Relaxed structures from a DFT study of Nb on Cu's site at the 1/2⟨110⟩ edge dislocation in Cu (Fm-3m)

They can include metastable forms and reference structures, such as a clean host or a free molecule. Learned potentials proposed many of the starting structures, and made any amorphous part.

The defect in the dipole's cell (Cu743Nb), relaxed in PBEsol with the first 504 atoms held:
744
Lattice="39.2928 0 0 0.0652 24.6673 2.1821 0 0 8.7284" pbc="T T T"
Cu 5.089 1.185 0.643
Cu 7.713 1.241 0.63
Cu 12.999 1.242 0.629
Cu 15.63 1.194 0.639
Cu 10.354 1.254 0.627
Cu 18.799 7.198 0.646
Cu 23.487 0.863 0.704
Cu 20.872 0.974 0.684
Cu 18.251 1.096 0.66
Cu 4.413 7.314 0.707
Cu 16.393 7.328 0.745
Cu 6.801 7.376 0.841
Cu 14.007 7.36 0.882
Cu 9.194 7.347 0.952
Cu 11.606 7.337 0.968
Cu 11.69 3.262 1.247
Cu 1.09 3.043 1.344
Cu 19.637 3.057 1.338
Cu 3.714 3.163 1.313
Cu 6.355 3.248 1.277
Cu 14.358 3.248 1.267
Cu 17.007 3.177 1.303
Cu 9.016 3.266 1.251
Cu 25.071 9.005 1.345
Cu 27.552 8.967 1.328
Cu 30.038 8.955 1.322
Cu 32.524 8.962 1.328
Cu 35.009 8.998 1.342
Cu 27.433 2.8 1.384
Cu 22.25 2.94 1.364
Cu 24.846 2.852 1.379
Cu 22.6 9.085 1.366
Cu 37.483 9.075 1.36
Cu 0.648 9.191 1.385
Cu 20.147 9.207 1.397
Cu 3.089 9.328 1.43
Cu 17.708 9.346 1.448
Cu 22.742 15.31 1.433
Cu 5.526 9.432 1.498
Cu 15.269 9.433 1.52
Cu 20.303 15.45 1.482
Cu 5.437 15.64 1.531
Cu 15.375 15.643 1.532
Cu 17.848 15.568 1.511
Cu 7.921 15.679 1.546
Cu 12.893 15.679 1.548
Cu 10.399 9.442 1.607
Cu 12.832 9.444 1.587
Cu 7.966 9.455 1.571
Cu 10.407 15.689 1.554
Cu 10.356 5.27 1.825
Cu 13.034 5.269 1.841
Cu 4.961 5.233 1.935
Cu 15.742 5.24 1.909
Cu 7.671 5.276 1.856
Cu 21.044 5.02 2.031
Cu 38.989 5.01 2.039
Cu 2.3 5.124 2.001
Cu 18.425 5.138 1.986
Cu 28.745 4.833 2.072
Cu 31.298 4.831 2.073
Cu 23.625 4.925 2.056
Cu 26.189 4.862 2.068
Cu 33.853 4.858 2.071
Cu 36.414 4.918 2.061
Cu 23.883 11.112 2.106
Cu 26.346 11.054 2.075
Cu 21.429 11.22 2.137
Cu 24.061 17.325 2.143
Cu 1.818 11.341 2.164
Cu 18.982 11.357 2.171
Cu 4.266 11.46 2.203
Cu 6.72 11.522 2.248
Cu 16.533 11.468 2.212
Cu 21.652 17.459 2.234
Cu 24.803 23.457 2.235
Cu 22.181 23.559 2.213
Cu 19.561 23.681 2.189
Cu 3.9 23.779 2.171
Cu 16.947 23.789 2.17
Cu 6.506 23.856 2.16
Cu 9.114 23.892 2.158
Cu 11.727 23.894 2.159
Cu 14.338 23.862 2.16
Cu 9.175 11.532 2.286
Cu 11.625 11.528 2.291
Cu 14.078 11.518 2.26
Cu 19.193 17.585 2.266
Cu 6.636 17.729 2.274
Cu 14.188 17.732 2.275
Cu 16.699 17.677 2.273
Cu 9.154 17.755 2.276
Cu 11.671 17.755 2.277
Cu 3.779 1.138 2.835
Cu 6.399 1.22 2.817
Cu 14.316 1.224 2.814
Cu 16.941 1.15 2.831
Cu 9.031 1.251 2.81
Cu 11.678 1.251 2.809
Cu 24.998 6.94 2.784
Cu 27.512 6.899 2.781
Cu 30.03 6.886 2.78
Cu 32.547 6.896 2.782
Cu 35.064 6.934 2.784
Cu 22.495 7.017 2.787
Cu 37.572 7.008 2.784
Cu 0.765 7.115 2.794
Cu 20.02 7.13 2.805
Cu 3.209 7.248 2.841
Cu 25.143 13.148 2.826
Cu 24.791 0.82 2.893
Cu 22.18 0.915 2.877
Cu 19.562 1.036 2.854
Cu 17.591 7.269 2.869
Cu 22.69 13.235 2.871
Cu 20.244 13.369 2.907
Cu 17.794 13.494 2.938
Cu 5.608 7.36 2.953
Cu 15.2 7.36 2.996
Cu 5.47 13.57 2.965
Cu 7.936 13.607 2.993
Cu 10.403 13.612 3.007
Cu 12.869 13.604 2.997
Cu 15.334 13.572 2.97
Cu 20.692 19.578 3.042
Cu 18.099 19.684 3.009
Cu 5.306 19.753 2.991
Cu 7.864 19.8 2.985
Cu 10.417 19.815 2.985
Cu 12.971 19.803 2.987
Cu 15.529 19.76 2.993
Cu 12.81 7.347 3.118
Cu 7.995 7.365 3.088
Cu 23.334 19.458 3.099
Cu 10.399 7.336 3.155
Cu 7.683 3.263 3.444
Cu 10.353 3.264 3.428
Cu 13.026 3.259 3.437
Cu 20.946 2.996 3.534
Cu 2.4 3.104 3.512
Cu 18.324 3.12 3.504
Cu 5.032 3.214 3.477
Cu 15.685 3.222 3.467
Cu 23.833 9.04 3.537
Cu 26.311 8.982 3.518
Cu 28.795 8.958 3.506
Cu 31.281 8.956 3.506
Cu 33.767 8.975 3.517
Cu 36.248 9.031 3.533
Cu 26.14 2.821 3.565
Cu 23.549 2.892 3.555
Cu 21.371 9.142 3.562
Cu 38.715 9.129 3.553
Cu 1.87 9.259 3.587
Cu 18.926 9.278 3.602
Cu 4.307 9.389 3.643
Cu 23.96 15.253 3.582
Cu 21.523 15.38 3.643
Cu 14.05 9.445 3.74
Cu 16.489 9.4 3.664
Cu 6.747 9.452 3.719
Cu 19.077 15.513 3.68
Cu 4.199 15.605 3.705
Cu 16.613 15.611 3.704
Cu 6.678 15.664 3.721
Cu 9.164 15.687 3.733
Cu 11.65 15.686 3.735
Cu 14.135 15.665 3.723
Cu 22.108 21.536 3.732
Cu 19.487 21.659 3.703
Cu 6.545 21.821 3.673
Cu 14.296 21.827 3.674
Cu 16.885 21.76 3.683
Cu 9.128 21.856 3.671
Cu 11.711 21.858 3.672
Cu 9.183 9.448 3.778
Cu 11.615 9.441 3.786
Cu 9.018 5.274 4.016
Cu 11.693 5.269 4.009
Cu 17.093 5.196 4.133
Cu 6.315 5.265 4.074
Cu 14.385 5.262 4.051
Cu 24.909 4.889 4.246
Cu 35.132 4.884 4.25
Cu 22.338 4.968 4.228
Cu 37.699 4.961 4.234
Cu 0.993 5.065 4.204
Cu 19.741 5.077 4.194
Cu 3.622 5.183 4.154
Cu 27.579 11.041 4.244
Cu 27.468 4.844 4.253
Cu 30.021 4.828 4.255
Cu 32.575 4.841 4.255
Cu 25.114 11.077 4.273
Cu 22.654 11.16 4.304
Cu 20.205 11.288 4.336
Cu 5.203 23.822 4.347
Cu 15.642 23.831 4.346
Cu 7.809 23.879 4.34
Cu 10.42 23.897 4.341
Cu 13.033 23.882 4.341
Cu 3.041 11.406 4.365
Cu 17.758 11.419 4.373
Cu 5.492 11.499 4.407
Cu 15.305 11.501 4.418
Cu 22.862 17.388 4.38
Cu 20.428 17.526 4.438
Cu 23.492 23.503 4.407
Cu 20.87 23.62 4.383
Cu 18.253 23.739 4.361
Cu 7.948 11.531 4.452
Cu 10.4 11.53 4.475
Cu 12.851 11.526 4.461
Cu 17.949 17.636 4.453
Cu 5.379 17.704 4.455
Cu 7.895 17.745 4.457
Cu 12.93 17.747 4.459
Cu 15.445 17.709 4.456
Cu 10.413 17.758 4.459
Cu 20.872 0.974 5.048
Cu 18.251 1.096 5.024
Cu 5.089 1.185 5.007
Cu 7.713 1.241 4.994
Cu 12.999 1.242 4.993
Cu 15.63 1.194 5.003
Cu 10.354 1.254 4.991
Cu 26.254 6.915 4.964
Cu 28.771 6.889 4.962
Cu 31.288 6.888 4.963
Cu 33.806 6.911 4.966
Cu 23.744 6.974 4.967
Cu 36.32 6.966 4.966
Cu 21.253 7.069 4.975
Cu 38.819 7.058 4.969
Cu 1.993 7.179 4.992
Cu 18.799 7.198 5.011
Cu 23.916 13.183 5.031
Cu 23.487 0.863 5.068
Cu 4.413 7.314 5.071
Cu 16.393 7.328 5.109
Cu 21.467 13.3 5.072
Cu 19.02 13.436 5.105
Cu 4.239 13.533 5.133
Cu 16.565 13.54 5.136
Cu 6.801 7.376 5.206
Cu 14.007 7.36 5.246
Cu 6.703 13.594 5.162
Cu 9.17 13.612 5.185
Cu 11.636 13.61 5.187
Cu 14.101 13.593 5.167
Cu 22.005 19.517 5.248
Cu 19.391 19.634 5.205
Cu 16.812 19.727 5.182
Cu 6.586 19.781 5.169
Cu 9.141 19.811 5.166
Cu 11.694 19.812 5.167
Cu 14.249 19.785 5.171
Cu 9.194 7.347 5.316
Cu 11.606 7.337 5.332
Cu 6.355 3.248 5.641
Cu 14.358 3.248 5.632
Cu 9.016 3.266 5.615
Cu 11.69 3.262 5.612
Cu 27.433 2.8 5.749
Cu 22.25 2.94 5.728
Cu 24.846 2.852 5.743
Cu 1.09 3.043 5.708
Cu 19.637 3.057 5.702
Cu 3.714 3.163 5.677
Cu 17.007 3.177 5.668
Cu 25.071 9.005 5.709
Cu 27.552 8.967 5.693
Cu 30.038 8.955 5.686
Cu 32.524 8.962 5.692
Cu 35.009 8.998 5.707
Cu 22.6 9.085 5.73
Cu 37.483 9.075 5.724
Cu 0.648 9.191 5.75
Cu 20.147 9.207 5.761
Cu 3.089 9.328 5.794
Cu 17.708 9.346 5.812
Cu 22.742 15.31 5.798
Cu 20.303 15.45 5.846
Cu 5.526 9.432 5.862
Cu 15.269 9.433 5.884
Cu 7.966 9.455 5.936
Cu 5.437 15.64 5.896
Cu 15.375 15.643 5.896
Cu 17.848 15.568 5.875
Cu 7.921 15.679 5.91
Cu 10.407 15.689 5.918
Cu 12.893 15.679 5.912
Cu 23.424 21.477 5.933
Cu 20.795 21.598 5.898
Cu 18.184 21.713 5.874
Cu 5.251 21.791 5.859
Cu 7.837 21.843 5.854
Cu 13.003 21.847 5.855
Cu 15.589 21.798 5.86
Cu 10.42 21.861 5.854
Cu 10.399 9.442 5.971
Cu 12.832 9.444 5.951
Cu 7.671 5.276 6.22
Cu 10.356 5.27 6.189
Cu 13.034 5.268 6.205
Cu 18.425 5.138 6.35
Cu 4.961 5.233 6.299
Cu 15.742 5.24 6.273
Cu 28.745 4.833 6.436
Cu 31.298 4.831 6.437
Cu 23.625 4.925 6.421
Cu 26.189 4.862 6.432
Cu 33.853 4.858 6.435
Cu 36.414 4.918 6.425
Cu 21.044 5.02 6.395
Cu 38.989 5.01 6.403
Cu 2.3 5.124 6.365
Cu 26.346 11.054 6.439
Cu 23.883 11.112 6.471
Cu 21.429 11.22 6.501
Cu 1.818 11.341 6.528
Cu 18.982 11.357 6.535
Cu 24.061 17.325 6.507
Cu 3.9 23.779 6.536
Cu 16.947 23.789 6.534
Cu 6.506 23.856 6.524
Cu 9.114 23.892 6.523
Cu 11.727 23.894 6.523
Cu 14.338 23.862 6.525
Cu 4.266 11.46 6.567
Cu 6.72 11.522 6.612
Cu 9.175 11.532 6.65
Cu 14.078 11.518 6.624
Cu 16.533 11.468 6.577
Cu 21.652 17.459 6.599
Cu 19.193 17.585 6.631
Cu 6.636 17.729 6.638
Cu 14.188 17.732 6.639
Cu 16.699 17.677 6.637
Cu 9.154 17.755 6.641
Cu 11.671 17.755 6.642
Cu 24.803 23.457 6.599
Cu 22.181 23.559 6.577
Cu 19.561 23.681 6.553
Cu 11.625 11.528 6.655
Cu 24.998 6.94 7.148
Cu 27.512 6.899 7.145
Cu 30.03 6.886 7.144
Cu 32.547 6.896 7.146
Cu 35.064 6.934 7.148
Cu 37.572 7.008 7.148
Cu 22.18 0.915 7.241
Cu 19.562 1.036 7.218
Cu 3.779 1.138 7.199
Cu 6.399 1.22 7.181
Cu 14.316 1.224 7.178
Cu 16.941 1.15 7.195
Cu 9.031 1.251 7.173
Cu 11.678 1.251 7.173
Cu 22.495 7.017 7.151
Cu 0.765 7.115 7.157
Cu 20.02 7.13 7.168
Cu 3.209 7.248 7.204
Cu 17.591 7.269 7.233
Cu 25.143 13.148 7.19
Cu 22.69 13.235 7.235
Cu 24.791 0.82 7.256
Cu 5.608 7.36 7.316
Cu 20.244 13.369 7.271
Cu 17.794 13.494 7.303
Cu 5.47 13.57 7.33
Cu 15.334 13.572 7.334
Cu 7.864 19.8 7.349
Cu 10.417 19.815 7.349
Cu 15.2 7.36 7.36
Cu 7.936 13.607 7.357
Cu 10.403 13.612 7.371
Cu 12.869 13.604 7.362
Cu 20.692 19.578 7.406
Cu 18.099 19.684 7.374
Cu 5.306 19.753 7.355
Cu 12.971 19.803 7.351
Cu 15.529 19.76 7.357
Cu 10.399 7.336 7.519
Cu 12.809 7.347 7.482
Cu 7.995 7.365 7.452
Cu 23.334 19.458 7.463
Cu 5.032 3.214 7.841
Cu 15.685 3.222 7.83
Cu 7.683 3.263 7.808
Cu 10.353 3.264 7.792
Cu 13.026 3.259 7.801
Cu 26.14 2.821 7.929
Cu 23.549 2.892 7.919
Cu 20.946 2.996 7.898
Cu 2.4 3.104 7.875
Cu 18.324 3.12 7.868
Cu 23.833 9.04 7.901
Cu 26.311 8.982 7.882
Cu 28.795 8.958 7.869
Cu 31.281 8.956 7.869
Cu 33.767 8.975 7.881
Cu 36.248 9.031 7.896
Cu 21.371 9.142 7.926
Cu 38.715 9.129 7.917
Cu 23.96 15.253 7.947
Cu 1.87 9.259 7.951
Cu 18.926 9.278 7.965
Cu 4.307 9.389 8.007
Cu 16.489 9.4 8.028
Cu 21.523 15.379 8.007
Cu 19.077 15.513 8.045
Cu 6.545 21.821 8.037
Cu 14.296 21.827 8.038
Cu 16.885 21.76 8.048
Cu 9.128 21.856 8.036
Cu 11.711 21.858 8.036
Cu 9.183 9.448 8.142
Cu 14.05 9.445 8.104
Cu 6.747 9.452 8.083
Cu 4.199 15.605 8.07
Cu 16.613 15.611 8.069
Cu 6.678 15.664 8.086
Cu 9.164 15.687 8.098
Cu 11.65 15.686 8.099
Cu 14.135 15.665 8.088
Cu 22.108 21.536 8.097
Cu 19.487 21.659 8.067
Cu 11.615 9.441 8.15
Cu 6.315 5.265 8.438
Cu 9.018 5.274 8.38
Cu 11.693 5.269 8.373
Cu 14.385 5.262 8.414
Cu 3.622 5.183 8.518
Cu 17.093 5.196 8.497
Cu 27.468 4.844 8.616
Cu 30.021 4.828 8.618
Cu 32.575 4.841 8.619
Cu 24.909 4.889 8.609
Cu 35.132 4.884 8.613
Cu 22.338 4.968 8.592
Cu 37.699 4.961 8.597
Cu 0.993 5.065 8.568
Cu 19.741 5.077 8.558
Cu 27.579 11.041 8.608
Cu 25.114 11.077 8.637
Cu 22.654 11.16 8.668
Cu 20.205 11.288 8.699
Cu 3.041 11.406 8.729
Cu 17.758 11.419 8.737
Cu 22.862 17.388 8.744
Cu 20.87 23.62 8.748
Cu 18.253 23.739 8.725
Cu 5.203 23.822 8.711
Cu 15.642 23.831 8.711
Cu 7.809 23.879 8.705
Cu 10.42 23.897 8.706
Cu 13.033 23.882 8.706
Cu 5.492 11.499 8.771
Cu 7.948 11.531 8.816
Cu 10.4 11.53 8.839
Cu 12.851 11.526 8.825
Cu 15.305 11.501 8.782
Cu 20.428 17.526 8.803
Cu 17.949 17.636 8.818
Cu 5.379 17.704 8.82
Cu 7.895 17.745 8.822
Cu 12.93 17.747 8.823
Cu 15.445 17.709 8.821
Cu 10.413 17.758 8.824
Cu 23.492 23.503 8.771
Cu 26.254 6.915 9.328
Cu 28.771 6.889 9.326
Cu 31.288 6.888 9.327
Cu 33.806 6.911 9.329
Cu 23.744 6.974 9.331
Cu 36.32 6.966 9.33
Cu 21.253 7.069 9.338
Cu 38.819 7.058 9.332
Cu 1.993 7.179 9.356
Cu 23.916 13.183 9.396
Cu 21.467 13.3 9.436
Cu 19.02 13.436 9.47
Cu 4.239 13.533 9.498
Cu 16.565 13.54 9.501
Cu 6.703 13.594 9.527
Cu 9.17 13.612 9.549
Cu 14.101 13.593 9.532
Cu 16.812 19.727 9.546
Cu 6.586 19.781 9.534
Cu 9.141 19.811 9.531
Cu 11.694 19.812 9.532
Cu 14.249 19.785 9.536
Cu 11.636 13.61 9.552
Cu 22.005 19.517 9.613
Cu 19.391 19.634 9.57
Cu 18.184 21.713 10.239
Cu 5.251 21.791 10.224
Cu 7.837 21.843 10.218
Cu 13.003 21.847 10.22
Cu 15.589 21.798 10.224
Cu 10.42 21.861 10.219
Cu 23.424 21.477 10.297
Cu 20.795 21.598 10.263
Cu 26.094 0.788 0.714
Cu 28.708 0.751 0.71
Cu 31.318 0.752 0.71
Cu 33.927 0.791 0.705
Cu 36.535 0.863 0.698
Cu 39.146 0.967 0.682
Cu 2.471 1.084 0.664
Cu 30.016 2.784 1.382
Cu 32.598 2.799 1.383
Cu 35.183 2.849 1.377
Cu 37.776 2.934 1.363
Cu 25.178 15.215 1.362
Cu 34.926 15.175 1.38
Cu 37.359 15.309 1.449
Cu 0.506 15.443 1.49
Cu 2.963 15.559 1.515
Cu 28.841 17.302 1.92
Cu 31.249 17.301 1.918
Cu 33.616 17.16 2
Cu 26.445 17.28 2.009
Cu 28.81 11.031 2.053
Cu 31.276 11.026 2.055
Cu 33.745 11.039 2.078
Cu 36.211 11.098 2.105
Cu 38.666 11.207 2.132
Cu 36.008 17.339 2.185
Cu 27.428 23.407 2.243
Cu 30.08 23.385 2.238
Cu 32.715 23.408 2.232
Cu 35.347 23.465 2.219
Cu 37.967 23.556 2.205
Cu 1.294 23.674 2.188
Cu 38.447 17.457 2.25
Cu 1.627 17.574 2.27
Cu 4.125 17.668 2.273
Cu 27.597 13.119 2.782
Cu 30.046 13.11 2.762
Cu 32.497 13.096 2.789
Cu 34.957 13.121 2.835
Cu 27.398 0.768 2.897
Cu 30 0.764 2.899
Cu 32.624 0.763 2.89
Cu 35.23 0.818 2.885
Cu 37.851 0.926 2.879
Cu 1.164 1.027 2.858
Cu 37.411 13.223 2.871
Cu 0.561 13.36 2.909
Cu 3.011 13.483 2.938
Cu 0.187 19.57 3.033
Cu 2.751 19.673 3.005
Cu 36.869 19.47 3.076
Nb 34.133 19.35 3.165
Cu 26.027 19.385 3.177
Cu 28.704 19.375 3.224
Cu 31.377 19.376 3.231
Cu 39.082 2.992 3.54
Cu 26.399 15.2 3.506
Cu 28.834 15.201 3.455
Cu 31.263 15.191 3.459
Cu 33.698 15.155 3.526
Cu 28.72 2.794 3.568
Cu 31.309 2.787 3.565
Cu 33.89 2.822 3.56
Cu 36.476 2.887 3.553
Cu 36.147 15.224 3.598
Cu 38.578 15.378 3.652
Cu 1.733 15.504 3.687
Cu 38.063 21.547 3.728
Cu 1.369 21.653 3.703
Cu 3.961 21.752 3.683
Cu 24.741 21.431 3.769
Cu 27.392 21.389 3.798
Cu 30.05 21.39 3.806
Cu 32.695 21.426 3.805
Cu 35.457 21.481 3.77
Cu 27.642 17.291 4.134
Cu 30.051 17.304 4.09
Cu 32.463 17.278 4.149
Cu 30.044 11.03 4.232
Cu 32.511 11.03 4.248
Cu 34.979 11.06 4.276
Cu 37.44 11.148 4.3
Cu 0.597 11.274 4.33
Cu 34.857 17.188 4.337
Cu 25.255 17.288 4.26
Cu 37.239 17.394 4.407
Cu 0.389 17.52 4.444
Cu 26.113 23.427 4.424
Cu 28.744 23.402 4.427
Cu 31.368 23.422 4.431
Cu 34.033 23.431 4.406
Cu 36.684 23.534 4.407
Cu 39.284 23.621 4.382
Cu 2.599 23.73 4.363
Cu 2.873 17.626 4.455
Cu 28.823 13.115 4.949
Cu 2.473 1.086 5.029
Cu 26.369 13.126 4.984
Cu 31.273 13.108 4.953
Cu 33.727 13.105 4.996
Cu 36.185 13.163 5.038
Cu 31.322 0.748 5.073
Cu 26.093 0.789 5.079
Cu 28.703 0.754 5.081
Cu 33.928 0.787 5.062
Cu 36.533 0.858 5.06
Cu 39.148 0.967 5.05
Cu 38.632 13.291 5.073
Cu 1.784 13.425 5.107
Cu 38.182 19.517 5.227
Cu 1.466 19.625 5.204
Cu 4.029 19.717 5.179
Cu 24.674 19.411 5.319
Cu 35.555 19.386 5.335
Cu 27.374 19.375 5.394
Cu 30.031 19.374 5.407
Cu 32.689 19.369 5.437
Cu 30.049 15.201 5.63
Cu 30.017 2.784 5.747
Cu 32.6 2.796 5.747
Cu 35.182 2.846 5.742
Cu 37.775 2.934 5.728
Cu 25.179 15.215 5.727
Cu 27.616 15.195 5.655
Cu 32.482 15.179 5.671
Cu 34.925 15.164 5.768
Cu 37.358 15.305 5.809
Cu 0.505 15.444 5.853
Cu 2.963 15.559 5.879
Cu 34.089 21.365 5.915
Cu 36.753 21.481 5.925
Cu 0.072 21.6 5.9
Cu 2.668 21.706 5.874
Cu 26.064 21.401 5.968
Cu 28.721 21.387 5.99
Cu 31.375 21.389 5.99
Cu 28.839 17.3 6.28
Cu 31.248 17.294 6.285
Cu 28.811 11.034 6.417
Cu 31.277 11.029 6.419
Cu 33.745 11.04 6.442
Cu 26.445 17.279 6.374
Cu 33.644 17.26 6.398
Cu 36.211 11.098 6.47
Cu 38.665 11.209 6.497
Cu 36.039 17.309 6.558
Cu 38.457 17.458 6.615
Cu 1.63 17.575 6.636
Cu 4.126 17.668 6.637
Cu 27.426 23.409 6.612
Cu 30.064 23.399 6.611
Cu 32.723 23.39 6.588
Cu 35.345 23.447 6.576
Cu 37.975 23.559 6.574
Cu 1.297 23.676 6.557
Cu 27.595 13.117 7.145
Cu 30.046 13.111 7.127
Cu 35.229 0.815 7.247
Cu 37.838 0.909 7.236
Cu 1.162 1.025 7.221
Cu 32.5 13.102 7.155
Cu 34.957 13.119 7.208
Cu 37.408 13.228 7.238
Cu 30.016 0.744 7.255
Cu 27.4 0.765 7.261
Cu 32.625 0.76 7.253
Cu 0.56 13.361 7.272
Cu 3.01 13.483 7.302
Cu 36.88 19.452 7.444
Cu 0.172 19.573 7.399
Cu 2.748 19.675 7.371
Cu 26.027 19.384 7.543
Cu 34.137 19.37 7.511
Cu 28.716 19.374 7.592
Cu 31.352 19.364 7.594
Cu 28.828 15.197 7.817
Cu 31.258 15.187 7.821
Cu 28.725 2.786 7.929
Cu 31.309 2.785 7.928
Cu 33.89 2.82 7.926
Cu 36.477 2.886 7.917
Cu 39.077 2.986 7.901
Cu 26.397 15.198 7.871
Cu 33.699 15.18 7.891
Cu 36.142 15.242 7.97
Cu 38.577 15.377 8.018
Cu 1.732 15.504 8.05
Cu 3.962 21.752 8.049
Cu 24.742 21.431 8.134
Cu 32.75 21.366 8.121
Cu 35.411 21.425 8.094
Cu 38.049 21.536 8.094
Cu 1.37 21.654 8.068
Cu 27.391 21.389 8.165
Cu 30.061 21.383 8.176
Cu 27.638 17.29 8.5
Cu 30.039 17.302 8.453
Cu 32.44 17.259 8.497
Cu 30.04 11.024 8.594
Cu 32.511 11.027 8.612
Cu 34.98 11.057 8.642
Cu 25.253 17.287 8.624
Cu 37.441 11.148 8.664
Cu 0.597 11.274 8.693
Cu 34.83 17.271 8.657
Cu 39.278 23.614 8.747
Cu 2.6 23.73 8.728
Cu 37.234 17.388 8.775
Cu 0.389 17.519 8.812
Cu 2.874 17.625 8.819
Cu 26.112 23.427 8.789
Cu 28.75 23.395 8.793
Cu 31.406 23.384 8.78
Cu 34.033 23.429 8.753
Cu 36.653 23.5 8.757
Cu 26.369 13.127 9.349
Cu 28.819 13.114 9.314
Cu 31.263 13.09 9.312
Cu 33.728 13.102 9.356
Cu 36.188 13.166 9.402
Cu 38.634 13.291 9.437
Cu 1.785 13.425 9.47
Cu 4.028 19.717 9.544
Cu 35.527 19.413 9.606
Cu 38.17 19.512 9.607
Cu 1.461 19.625 9.561
Cu 32.75 19.347 9.686
Cu 24.674 19.411 9.684
Cu 27.376 19.375 9.753
Cu 30.046 19.372 9.787
Cu 32.462 15.135 10.02
Cu 27.614 15.197 10.022
Cu 30.044 15.201 9.995
Cu 2.664 21.704 10.24
Cu 26.066 21.4 10.333
Cu 31.42 21.363 10.338
Cu 34.078 21.42 10.285
Cu 36.726 21.479 10.282
Cu 0.061 21.594 10.26
Cu 28.729 21.382 10.352
